Relaxed structures from a DFT study of O on N's site next to a vacancy of N in BN (F-43m)

They can include metastable forms, forms that only their symmetry keeps from distorting, and reference structures, such as a clean host or a free molecule. Many lattices were held, and may come from another functional. Learned potentials proposed many of the starting structures, and made any amorphous part.

A supercell with the defect (108 B, 106 N and 1 O atoms), relaxed in r2SCAN:
215
Lattice="0 10.8294 0 -10.8294 0 0 0 0 10.8294" pbc="T T T"
B -5.414 1.81 0.002
B -7.217 3.612 0.004
B -3.607 3.626 0.014
B -9.019 5.415 0.002
B -5.404 5.425 0.019
B -1.8 5.418 0.002
B -7.204 7.222 0.014
B -3.598 7.231 0.008
B -5.411 9.029 0.002
N -9.921 0.908 0.896
N -6.316 0.907 0.901
N -2.705 0.929 0.877
N -8.119 2.711 0.903
N -4.511 2.72 0.909
N -0.901 2.716 0.9
N -9.922 4.513 0.902
N -6.31 4.52 0.913
N -2.703 4.538 0.927
N -8.11 6.319 0.909
N -4.493 6.337 0.93
N -0.885 6.314 0.881
N -9.901 8.125 0.877
N -6.292 8.126 0.927
N -2.694 8.136 0.888
N -8.113 9.928 0.9
N -4.515 9.944 0.881
N -0.887 9.942 0.876
B -9.018 0.004 1.801
B -5.412 0.003 1.801
B -1.796 0.035 1.769
B -10.826 1.811 1.801
B -7.217 1.807 1.805
B -3.607 1.813 1.801
B -9.022 3.612 1.805
B -5.41 3.62 1.813
B -1.803 3.622 1.81
B -10.826 5.417 1.801
B -7.209 5.419 1.813
B -9.016 7.223 1.801
B -1.761 7.229 1.781
B -10.794 9.033 1.769
B -7.207 9.026 1.81
B -3.601 9.069 1.781
B -3.594 5.479 1.86
B -5.35 7.236 1.86
N -0.831 8.134 2.621
N -2.695 9.999 2.621
N -8.118 0.904 2.707
N -4.512 0.905 2.704
N -0.898 0.913 2.695
N -9.925 2.711 2.707
N -6.315 2.71 2.711
N -2.709 2.715 2.709
N -8.119 4.514 2.711
N -4.506 4.538 2.737
N -0.901 4.52 2.713
N -9.924 6.318 2.704
N -6.291 6.323 2.737
N -8.114 8.121 2.709
N -9.916 9.931 2.695
N -6.309 9.928 2.713
N -2.642 6.399 2.758
N -4.431 8.187 2.758
B -1.87 8.96 3.412
B -3.589 0 3.587
B -9.031 1.798 3.607
B -5.412 1.802 3.608
B -1.804 1.806 3.604
B -7.229 3.6 3.612
B -3.61 3.615 3.616
B -0.003 3.614 3.608
B -9.027 5.417 3.608
B -5.44 5.389 3.631
B -1.804 5.447 3.611
B -7.214 7.22 3.616
B 0 7.24 3.587
B -9.024 9.026 3.604
B -5.382 9.025 3.611
B -7.215 10.826 3.608
B -0.021 10.808 3.594
B -3.067 7.762 3.661
N -9.939 0.89 4.505
N -6.311 0.895 4.512
N -2.708 0.897 4.503
N -8.13 2.699 4.513
N -4.514 2.704 4.515
N -0.908 2.71 4.51
N -9.935 4.518 4.512
N -6.336 4.493 4.521
N -2.724 4.528 4.517
N -8.125 6.315 4.515
N -0.928 6.346 4.511
N -9.933 8.122 4.503
N -6.301 8.105 4.517
N -8.119 9.921 4.51
N -4.484 9.902 4.511
N -0.947 9.883 4.474
O -4.625 6.204 4.628
B -7.224 1.796 5.415
B -3.608 1.798 5.41
B -0.009 1.794 5.407
B -9.034 3.605 5.415
B -5.424 3.593 5.422
B -1.81 3.611 5.413
B -7.237 5.405 5.422
B -3.63 5.379 5.444
B -0.007 5.424 5.417
B -9.032 7.221 5.41
B -5.45 7.199 5.444
B -1.865 7.177 5.447
B -7.218 9.019 5.413
B -3.652 8.964 5.447
B -0.038 9.014 5.38
B -9.035 10.82 5.407
B -5.406 10.822 5.417
B -1.816 10.792 5.38
N -8.128 0.895 6.313
N -4.511 0.895 6.315
N -0.914 0.884 6.303
N -9.935 2.701 6.313
N -6.323 2.698 6.321
N -2.711 2.703 6.315
N -8.132 4.506 6.321
N -4.523 4.49 6.335
N -0.91 4.514 6.315
N -9.934 6.318 6.315
N -6.339 6.307 6.335
N -2.742 6.297 6.327
N -8.126 8.119 6.315
N -4.533 8.088 6.327
N -0.949 8.11 6.293
N -9.945 9.915 6.303
N -6.315 9.919 6.315
N -2.72 9.88 6.293
B -9.03 1.799 7.215
B -5.417 1.799 7.222
B -1.808 1.794 7.209
B -7.226 3.604 7.223
B -3.614 3.596 7.228
B -0.004 3.605 7.216
B -9.031 5.412 7.222
B -5.426 5.404 7.236
B -1.812 5.4 7.23
B -7.233 7.216 7.228
B -3.625 7.204 7.238
B -0.013 7.213 7.211
B -9.035 9.022 7.209
B -5.429 9.017 7.23
B -1.816 9.013 7.213
B -7.224 10.825 7.216
B -3.617 10.816 7.211
B -0.008 10.821 7.206
N -9.931 0.898 8.113
N -6.32 0.899 8.12
N -2.71 0.895 8.112
N -8.126 2.704 8.121
N -4.515 2.703 8.126
N -0.906 2.703 8.114
N -9.931 4.509 8.12
N -6.322 4.507 8.131
N -2.712 4.506 8.127
N -8.127 6.314 8.126
N -4.521 6.308 8.133
N -0.91 6.313 8.118
N -9.935 8.119 8.112
N -6.324 8.117 8.127
N -2.716 8.113 8.123
N -8.126 9.924 8.114
N -4.516 9.919 8.118
N -0.909 9.92 8.112
B -9.026 -0.001 9.017
B -5.418 -0.001 9.023
B -1.805 -0.001 9.016
B -7.221 1.803 9.025
B -3.612 1.805 9.023
B -0.001 1.804 9.017
B -9.026 3.608 9.025
B -5.415 3.609 9.033
B -1.806 3.608 9.024
B -7.22 5.414 9.033
B -3.61 5.413 9.035
B -0.001 5.412 9.023
B -9.024 7.217 9.023
B -5.416 7.219 9.035
B -1.806 7.218 9.026
B -7.222 9.024 9.024
B -3.611 9.023 9.026
B -0.001 9.024 9.016
N -8.121 0.903 9.923
N -4.514 0.908 9.92
N -0.901 0.908 9.915
N -9.926 2.708 9.923
N -6.317 2.709 9.93
N -2.707 2.718 9.925
N -8.12 4.512 9.93
N -4.511 4.518 9.939
N -0.903 4.511 9.924
N -9.921 6.315 9.921
N -6.311 6.319 9.939
N -2.706 6.317 9.929
N -8.112 8.122 9.925
N -4.512 8.123 9.929
N -0.898 8.122 9.917
N -9.921 9.928 9.915
N -6.319 9.927 9.924
N -2.707 9.932 9.917
B -10.824 0.006 10.816
B -7.218 0.001 10.828
B -3.609 0.012 10.817
B -9.023 1.807 10.827
B -1.804 1.818 10.819
B -10.828 3.612 10.828
B -10.817 7.22 10.817
B -9.011 9.025 10.819
B -1.797 9.032 10.819
